Relaxed structures: amorphous Sn46Zn28Si26 oxide

A learned potential made each cell by melting and quenching, and DFT then relaxed it at 0 K.

A cell of the glass, with its volume free (O64Si10Sn17Zn10), relaxed in r2SCAN+rVV10:
101
Lattice="10.8664 0 0 0 10.8664 0 0 0 10.8664" pbc="T T T"
O 1.714 7.357 0.024
O 7.878 3.689 0.08
O 3.451 1.032 0.219
Sn 8.904 5.712 0.238
O 6.989 6.284 0.404
O 0.106 1.373 0.53
O 9.342 10.018 0.663
O 5.406 3.868 0.839
O 4.471 6.344 0.91
O 9.982 7.126 0.931
Sn 9.46 2.59 0.959
Si 7.976 10.633 1.208
Sn 3.267 4.675 1.287
O 1.312 5.008 1.532
Sn 0.269 10.425 1.464
O 4.742 9.63 1.74
O 8.196 1.279 1.783
Si 3.115 1.413 1.764
Sn 0.882 6.936 1.828
O 2.495 2.872 2.015
Sn 6.206 5.348 2.196
O 8.395 5.443 2.295
Zn 3.965 8.02 2.306
O 2.093 0.277 2.408
O 7.406 9.686 2.403
O 4.562 1.419 2.55
O 0.569 8.779 2.565
O 10.051 3.121 2.78
O 2.646 6.79 2.816
O 6.094 7.289 2.934
Zn 0.923 3.835 3.027
O 4.367 4.653 3.068
O 6.908 3.794 3.291
O 10.549 0.126 3.42
Si 7.166 8.432 3.373
Si 9.099 6.116 3.587
O 8.638 7.722 3.61
O 10.704 6.109 3.664
Zn 4.697 10.626 3.745
Sn 5.493 2.627 3.841
Zn 9.687 1.792 4.058
Zn 10.188 9.013 4.116
O 3.924 8.952 4.163
Zn 2.999 5.577 4.302
O 6.297 0.795 4.369
Sn 1.486 0.087 4.511
O 1.644 4.266 4.816
O 6.638 9.008 4.826
O 3.214 0.863 4.941
O 8.577 5.441 4.969
O 6.031 6.172 5.371
Sn 4.888 7.786 5.384
O 0.982 9.233 5.42
O 0.67 1.734 5.475
O 4.574 3.133 5.503
Zn 2.592 2.683 5.558
O 8.797 1.517 5.714
Zn 0.13 5.215 5.689
O 9.208 9.656 5.72
Sn 7.495 10.817 5.755
O 3.325 6.63 5.854
Si 7.348 5.564 6.058
O 7.088 4.113 6.687
O 10.513 6.858 6.743
O 10.155 3.922 7.006
O 6.425 1.354 7.085
Sn 10.241 1.841 7.123
O 4.795 8.677 7.131
Sn 10.739 9.147 7.117
O 7.843 6.623 7.196
Sn 5.529 3.13 7.308
Zn 2.535 7.151 7.451
O 7.22 9.894 7.618
O 0.168 0.091 7.808
O 3.678 3.608 7.805
Si 9.287 6.932 7.855
O 1.623 5.249 8.247
Si 5.815 9.235 8.205
O 1.53 8.461 8.376
O 9.45 8.413 8.452
O 0.745 2.451 8.622
O 3.857 6.21 8.73
O 8.936 1.605 8.814
Si 3.092 4.743 8.809
Sn 7.16 0.783 8.911
Sn 0.007 4.272 8.868
O 5.246 10.628 8.92
O 9.482 5.819 9.07
O 6.04 4.821 9.259
O 6.006 2.382 9.439
O 6.236 8.203 9.368
Zn 0.696 0.782 9.596
Sn 5.373 6.586 10.008
Si 1.982 8.631 9.972
O 3.602 8.862 9.998
O 3.008 4.142 10.274
Si 6.328 3.671 10.385
O 1.23 9.98 10.551
O 10.299 4.153 10.805
Sn 4.665 10.35 10.827
O 6.865 10.799 10.841

A cell of the glass, with its volume free (O63Si9Sn17Zn11), relaxed in r2SCAN+rVV10:
100
Lattice="10.715 0 0 0 10.715 0 0 0 10.715" pbc="T T T"
O 9.503 9.784 0.165
O 8.241 1.811 0.305
O 6.312 3.502 0.307
O 3.701 4.467 0.299
O 0.557 6.509 0.312
Si 7.921 3.381 0.467
O 6.07 6.182 0.555
O 2.378 2.086 0.683
Sn 4.404 2.67 0.825
O 4.881 8.581 0.807
O 0.541 4.023 0.973
Sn 6.857 8.034 0.958
Sn 10.667 8.373 0.969
Sn 9.72 5.397 1.09
Sn 2.104 5.465 1.087
O 8.895 7.232 1.108
O 5.106 0.927 1.359
O 7.196 10.05 1.506
Sn 8.912 0.396 1.555
O 8.281 4.131 1.905
Zn 6.315 4.855 1.915
Zn 3.37 8.605 2.014
O 1.477 9.1 2.068
O 10.617 1.189 2.191
O 3.251 6.612 2.311
Sn 1.219 2.643 2.361
O 4.856 3.644 2.665
O 9.695 9.518 2.659
O 0.077 6.083 2.802
O 2.268 4.282 2.877
Sn 6.087 0.151 2.981
O 7.006 7.918 2.986
O 7.927 1.275 3.177
O 2.201 1.166 3.375
O 4.429 9.683 3.36
O 6.037 5.661 3.639
Sn 0.607 10.348 3.635
Sn 3.89 5.286 3.656
O 10.256 3.723 3.765
Zn 8.524 8.571 3.974
Si 10.26 5.357 4.134
Zn 5.465 8.077 4.091
O 8.731 6.008 4.285
O 5.213 1.286 4.374
Sn 9.045 2.327 4.604
Zn 5.536 3.109 4.691
Si 7.273 5.424 4.681
Sn 3.472 0.384 4.791
O 7.447 3.802 4.759
O 10.609 1.112 4.877
O 2.038 9.713 4.896
O 6.788 9.691 4.891
O 4.125 6.983 4.992
O 10.152 8.923 5.011
O 4.131 4.401 5.404
O 0.261 5.597 5.555
O 6.717 6.249 5.98
Zn 2.977 8.293 5.99
O 8.069 1.593 6.084
O 4.419 9.697 6.086
O 2.922 1.666 6.273
Si 6.012 9.895 6.323
Si 10.61 8.925 6.556
Zn 0.888 1.674 6.667
O 10.505 3.285 6.707
Sn 4.786 5.829 6.746
O 5.65 2.962 6.756
O 1.242 8.025 6.86
Si 10.539 4.876 7.012
Si 6.91 1.953 7.1
O 6.073 0.558 7.16
O 0.251 10.44 7.195
O 8.992 5.375 7.339
O 6.635 8.806 7.4
Zn 7.981 7.095 7.467
O 9.467 8.365 7.56
O 3.62 7.22 7.677
Sn 3.856 2.63 7.828
O 3.898 4.623 8.184
O 0.84 5.437 8.156
O 6.178 5.821 8.398
O 7.461 2.563 8.488
Zn 7.739 4.472 8.483
Sn 1.73 7.139 8.632
O 8.29 10.564 8.648
O 2.064 2.289 8.657
Si 7.116 9.466 8.879
Sn 10.199 10.169 9.035
O 4.712 2.093 9.564
O 0.699 8.597 9.648
O 5.962 10.307 9.591
O 7.443 8.128 9.715
Zn 6.596 1.375 9.816
Sn 4.722 5.779 9.818
O 0.291 1.028 9.943
O 2.735 10.658 9.888
Si 1.889 1.295 9.957
O 8.732 4.428 10.214
O 2.947 6.695 10.203
Zn 4.363 10.206 10.637

A cell of the glass, with its volume free (O64Si10Sn17Zn10), relaxed in r2SCAN+rVV10:
101
Lattice="10.6805 0 0 0 10.6805 0 0 0 10.6805" pbc="T T T"
Zn 0.179 0.583 0.064
Zn 6.598 6.766 0.146
Sn 3.245 8.196 0.075
O 8.956 4.432 0.271
Sn 1.179 6.022 0.289
O 5.198 8.238 0.47
O 7.241 10.207 0.528
O 1.715 4.039 0.774
Zn 3.42 0.796 0.961
Si 8.424 9.192 1.03
Sn 6.727 1.459 1.097
Zn 4.519 4.118 1.347
O 7.89 7.703 1.307
O 10.356 6.186 1.505
O 3.083 9.635 1.506
Si 9.355 4.948 1.74
O 2.441 7.056 1.763
O 0.566 1.205 1.933
O 3.333 2.404 2.185
Zn 5.262 9.061 2.239
O 5.929 3.071 2.286
O 0.774 9.017 2.281
O 5.46 0.415 2.531
O 7.958 5.323 2.453
O 8.911 9.731 2.517
O 8.034 1.51 2.573
Sn 1.374 3.065 2.583
O 10.126 3.77 2.566
O 4.911 5.518 2.649
Si 2.309 8.725 2.857
Zn 8.161 7.397 3.291
Sn 0.06 10.479 3.334
O 3.891 8.204 3.37
Sn 6.546 4.592 3.645
Sn 3.233 6.195 3.577
O 6.626 8.816 3.649
Sn 4.686 2.016 3.696
Sn 7.399 0.004 3.825
Zn 9.272 2.562 3.825
O 2.176 4.504 3.773
O 2.274 10.156 3.901
O 1.704 7.591 4.142
O 9.737 6.966 4.214
O 0.738 2.205 4.362
O 9.353 0.673 4.523
O 6.917 6.318 4.648
O 5.001 3.777 4.731
O 7.978 3.566 4.827
O 6.168 1.343 4.859
Si 0.271 7.59 5.01
Zn 5.276 8.15 5.026
O 3.285 1.534 5.087
O 10.553 9.249 5.176
O 4.194 6.487 5.336
Si 3.006 10.596 5.301
O 4.477 9.912 5.606
O 7.473 10.172 5.836
Sn 1.442 3.031 6.011
Si 7.283 6.274 6.241
Sn 4.545 4.87 6.402
O 0.727 6.971 6.435
Sn 9.401 10.422 6.437
O 10.479 4.069 6.475
O 1.969 10.35 6.492
Sn 5.808 0.476 6.689
O 6.583 4.87 6.736
O 6.642 7.716 6.72
Sn 8.138 3.185 6.797
O 2.786 4.177 6.797
O 8.748 6.215 6.751
O 9.299 1.56 7.132
O 6.458 2.249 7.498
Sn 10.414 5.743 7.63
O 4.186 1.031 7.797
O 1.525 2.035 7.804
O 8.894 9.086 7.821
Si 7.338 8.555 8.009
O 4.629 5.822 8.124
O 6.361 9.886 8.18
Sn 2.419 0.169 8.361
O 8.767 4.027 8.492
O 0.571 9.971 8.828
Zn 5.129 2.281 8.983
O 10.096 7.152 9.062
O 0.869 4.961 9.169
O 7.223 7.678 9.298
O 3.591 9.481 9.285
Sn 1.592 3.098 9.542
O 3.691 3.649 9.535
Si 4.268 5.213 9.532
Si 10.618 8.608 9.504
Si 8.913 3.216 9.904
Zn 5.576 9.851 9.941
O 10.331 2.373 10.015
O 2.12 1.203 10.191
O 7.633 2.285 10.213
O 3.122 6.203 10.157
O 1.265 7.994 10.34
O 5.111 1.153 10.597
O 5.508 5.123 10.585
O 9.699 9.405 10.672

A cell of the glass, with its volume free (O62Si9Sn17Zn10), relaxed in r2SCAN+rVV10:
98
Lattice="10.795 0 0 0 10.795 0 0 0 10.795" pbc="T T T"
Zn 0.181 9.256 0.21
O 7.305 6.039 0.317
O 3.713 1.984 0.543
Sn 9.189 6.674 0.54
O 6.701 3.42 0.614
O 9.166 1.758 0.694
O 0.28 7.367 0.844
O 7.652 9.948 0.972
Sn 2.086 6.596 1.125
Sn 7.257 1.576 1.313
Sn 5.622 5.397 1.459
O 4.494 10.124 1.471
O 3.48 5.158 1.616
O 5.27 7.359 1.735
Zn 0.054 1.003 1.87
O 10.383 9.841 2.086
O 2.531 8.274 2.158
Sn 3.859 1.165 2.326
O 0.955 5.436 2.403
O 8.756 7.415 2.385
O 1.883 1.384 2.621
O 5.797 1.775 2.709
Sn 8.431 9.362 2.771
Sn 4.451 8.67 2.932
O 7.971 0.6 3.16
Sn 2.443 4.398 3.202
O 6.161 4.806 3.251
Zn 1.037 9.044 3.261
Zn 10.221 6.299 3.372
O 3.73 2.913 3.535
O 10.363 1.733 3.627
O 6.456 9.165 3.717
O 9.044 4.918 3.778
O 4.195 10.611 3.922
Sn 5.607 3.23 4.22
O 3.29 5.861 4.159
O 0.117 7.733 4.467
Sn 1.327 1.64 4.609
O 1.37 3.684 4.744
O 3.308 8.345 4.738
O 9.174 9.654 4.704
O 1.427 10.377 4.659
Sn 9.02 1.1 4.881
Sn 6.074 10.631 5.069
O 7.943 2.977 5.21
Si 8.44 4.567 5.177
Si 3.338 6.834 5.41
O 5.579 1.773 5.586
Si 10.029 8.542 5.608
O 7.154 5.363 5.829
Sn 3.071 10.15 5.818
O 2.814 1.396 5.927
O 4.87 4.16 5.961
O 4.872 6.816 5.953
O 7.702 0.454 6.215
O 10.56 1.731 6.212
Zn 1.032 4.916 6.198
O 9.06 7.413 6.336
O 9.591 4.861 6.356
Si 5.665 5.514 6.468
O 2.176 6.464 6.491
O 4.938 10.062 6.532
O 0.04 9.239 6.771
Zn 4.033 2.541 6.876
Zn 7.069 2.139 7.029
Si 9.324 6.177 7.357
O 2.724 9.031 7.459
Si 0.281 2.14 7.707
O 0.885 3.692 7.733
Zn 0.996 7.923 7.733
O 5.598 5.677 8.069
O 0.002 6.266 8.106
O 1.399 1.116 8.217
O 8.228 5.959 8.467
O 6.808 3.078 8.587
O 3.834 2.657 8.725
O 9.877 2.194 8.828
Si 2.837 9.226 9.059
Zn 4.129 6.3 9.281
Sn 0.679 4.791 9.504
Sn 6.959 4.833 9.487
O 6.704 9.109 9.475
O 8.869 10.777 9.545
O 1.384 8.83 9.571
O 3.448 10.671 9.566
O 4.032 8.276 9.713
Sn 2.405 1.756 9.834
O 2.234 6.038 9.938
Si 9.816 1.175 10.101
Zn 5.255 2.655 10.067
O 9.174 8.358 10.232
Si 8.071 9.534 10.209
O 5.074 4.998 10.362
Sn 5.193 9.927 10.424
O 6.149 0.898 10.547
O 1.278 3.234 10.523
O 9.815 4.984 10.544
O 0.468 0.598 10.677

A cell of the glass, with its volume free (O65Si10Sn17Zn11), relaxed in r2SCAN+rVV10:
103
Lattice="10.8964 0 0 0 10.8964 0 0 0 10.8964" pbc="T T T"
Zn 10.525 10.341 0.076
O 10.686 8.319 0.285
O 8.918 3.814 0.428
Si 10.554 4.073 0.396
Sn 4.344 4.572 0.484
Sn 1.511 7.151 0.484
Zn 1.713 1.987 0.585
O 5.986 6.042 0.58
Zn 4.337 9.239 0.685
Si 7.673 10.606 0.994
O 1.002 0.309 1.119
O 3.357 2.846 1.122
O 5.995 3.463 1.084
O 6.735 9.279 1.154
O 8.588 6.357 1.286
O 2.441 8.78 1.271
O 6.759 0.969 1.379
Sn 4.906 1.58 1.482
Sn 7.433 4.775 1.531
O 0.397 3.771 1.779
O 8.914 10.511 2.075
O 1.796 6.248 2.325
O 4.717 8.166 2.328
O 4.47 5.049 2.564
O 3.809 0.104 2.67
Sn 1.753 10.141 2.658
Zn 3.539 6.833 2.867
Sn 6.471 8.541 3.045
O 0.021 9.066 3.072
Si 9.408 9.531 3.253
O 4.944 2.376 3.438
Sn 0.847 4.81 3.382
O 8.446 8.221 3.354
O 7.755 4.613 3.454
Si 4.286 3.867 3.668
O 2.663 3.718 3.813
O 10.441 6.236 3.838
O 1.086 0.658 3.948
O 6.504 10.346 3.959
O 6.547 6.964 4.335
O 0.258 3.339 4.546
O 1.993 8.829 4.455
Sn 4.603 0.27 4.585
Sn 8.521 6.086 4.553
O 9.294 10.329 4.693
O 3.526 6.828 4.895
O 5.074 4.336 5.049
Zn 0.328 7.728 4.96
Sn 1.836 2.226 5.114
O 4.494 9.264 5.195
O 8.154 2.084 5.264
Sn 7.614 0.212 5.518
Si 3.19 8.379 5.458
Zn 0.199 10.742 5.459
Zn 6.465 2.992 5.559
O 3.122 0.879 5.682
Sn 5.278 6.267 5.712
Zn 9.779 2.81 5.827
O 5.858 1.113 5.892
O 9.183 4.641 5.936
O 9.337 7.278 5.982
O 0.972 5.957 6.361
O 0.418 1.54 6.535
O 2.494 3.532 6.467
O 7.014 5.716 6.52
O 0.115 9.238 6.639
O 2.571 8.267 6.966
Si 1.837 4.787 7.185
O 5.005 7.471 7.214
Sn 10.05 5.716 7.332
Zn 9.153 8.721 7.276
O 8 10.225 7.266
O 6.239 3.568 7.63
O 0.5 4.175 8.029
Si 6.944 5.036 7.969
O 3.062 5.453 7.979
Sn 1.329 9.378 8.215
O 9.35 2.038 8.296
O 4.67 1.343 8.366
Sn 0.427 1.943 8.546
O 8.432 4.937 8.647
Sn 3.594 7.227 8.585
O 9.957 7.315 8.566
O 3.1 10.136 8.699
Zn 8.13 0.504 8.788
Si 5.567 2.597 8.842
O 5.978 5.827 8.994
O 0.164 10.771 9.063
Si 3.549 0.65 9.311
O 2.264 1.666 9.425
O 1.836 7.832 9.422
O 6.898 1.96 9.511
Zn 8.45 3.106 9.589
O 4.642 3.572 9.691
O 7.57 7.732 9.87
O 4.884 8.002 10.006
Si 6.177 6.998 10.142
O 0.208 2.837 10.393
Sn 9.326 7.051 10.496
O 8.563 10.662 10.524
O 4.212 0.316 10.82
O 10.895 5.608 10.755
O 3.119 6.014 10.757

A cell of the glass, with its volume free (O64Si10Sn17Zn10), relaxed in r2SCAN+rVV10:
101
Lattice="10.8828 0 0 0 10.8828 0 0 0 10.8828" pbc="T T T"
Si 5.374 8.172 0.146
O 9.379 10.246 0.133
Sn 4.543 0.211 0.182
O 4.764 4.216 0.161
O 2.077 2.871 0.314
Zn 8.017 7.281 0.322
O 7.736 2.927 0.55
Si 9.034 4.011 0.501
O 2.711 5.447 0.601
O 6.143 6.836 0.709
O 2.649 10.597 0.807
Si 3.207 3.9 0.869
Zn 1.288 1.096 1.043
O 8.54 5.428 1.149
Si 1.675 6.655 1.067
O 4.923 9.333 1.233
O 10.092 3.244 1.45
O 0.291 6.002 1.492
O 5.157 1.561 1.681
Zn 6.034 5.25 1.808
O 9.099 8.057 1.763
Sn 9.266 10.032 2.084
O 2.526 7.496 2.187
O 7.535 0.011 2.322
O 3.591 3.686 2.405
Zn 3.187 9.438 2.378
O 0.168 0.086 2.475
Sn 7.138 1.911 2.497
Sn 9.675 6.349 2.75
O 6.804 3.86 2.822
Si 10.129 3.092 3.045
O 0.792 2.624 3.319
O 5.169 6.407 3.284
O 2.901 0.436 3.4
Sn 4.075 2.091 3.463
O 8.924 2.126 3.533
O 7.871 6.324 3.736
O 9.836 4.527 3.802
O 1.845 5.239 3.807
Sn 3.209 6.615 3.89
O 10.853 7.385 4.016
O 9.17 9.478 4.09
O 5.914 1.901 4.214
O 3.479 8.63 4.219
Sn 1.095 0.594 4.256
Si 6.403 6.555 4.379
Zn 7.85 4.174 4.494
Si 10.435 8.669 4.848
Sn 1.482 3.721 5.041
O 3.157 2.736 5.069
O 6.388 7.999 5.102
O 0.721 9.727 5.152
O 6.011 10.476 5.245
O 6.227 5.269 5.356
Sn 7.727 9.471 5.574
O 0.482 1.835 5.654
O 3.725 6.126 5.725
Sn 4.399 9.448 5.748
O 8.31 0.478 6.006
Sn 6.505 1.472 6.114
O 7.608 3.191 6.233
O 9.495 8.298 6.152
O 3.437 0.152 6.327
O 0.869 4.889 6.478
Zn 9.806 1.38 6.771
O 5.053 2.688 7.018
Sn 6.153 4.434 7.156
Si 3.832 6.742 7.189
O 4.475 8.212 7.249
O 7.954 5.583 7.433
O 7.467 8.88 7.529
O 6.036 0.482 7.834
Si 1.123 5.715 7.83
O 2.345 6.811 7.832
Sn 8.782 7.298 7.761
O 10.226 2.789 7.913
Sn 3.831 1.164 8.007
O 4.744 5.651 8.064
O 10.69 6.634 8.115
O 2.072 1.984 8.154
Zn 8.865 4.029 8.254
O 9.125 0.159 8.644
O 6.924 3.782 8.916
Sn 7.265 10.305 9.022
O 1.536 4.761 9.071
Sn 0.794 2.932 9.308
O 0.529 9.737 9.303
O 3.855 10.374 9.268
O 8.935 7.787 9.642
Zn 10.807 7.878 9.767
Si 10.286 10.793 9.795
O 4.312 1.959 9.874
Zn 4.103 5.821 9.937
Zn 2.433 9.249 9.949
O 9.797 4.16 9.994
O 4.082 7.699 10.199
O 6.564 8.86 10.164
O 0.12 1.288 10.327
Sn 6.087 2.706 10.289
O 6.534 0.684 10.472
O 1.482 7.694 10.739
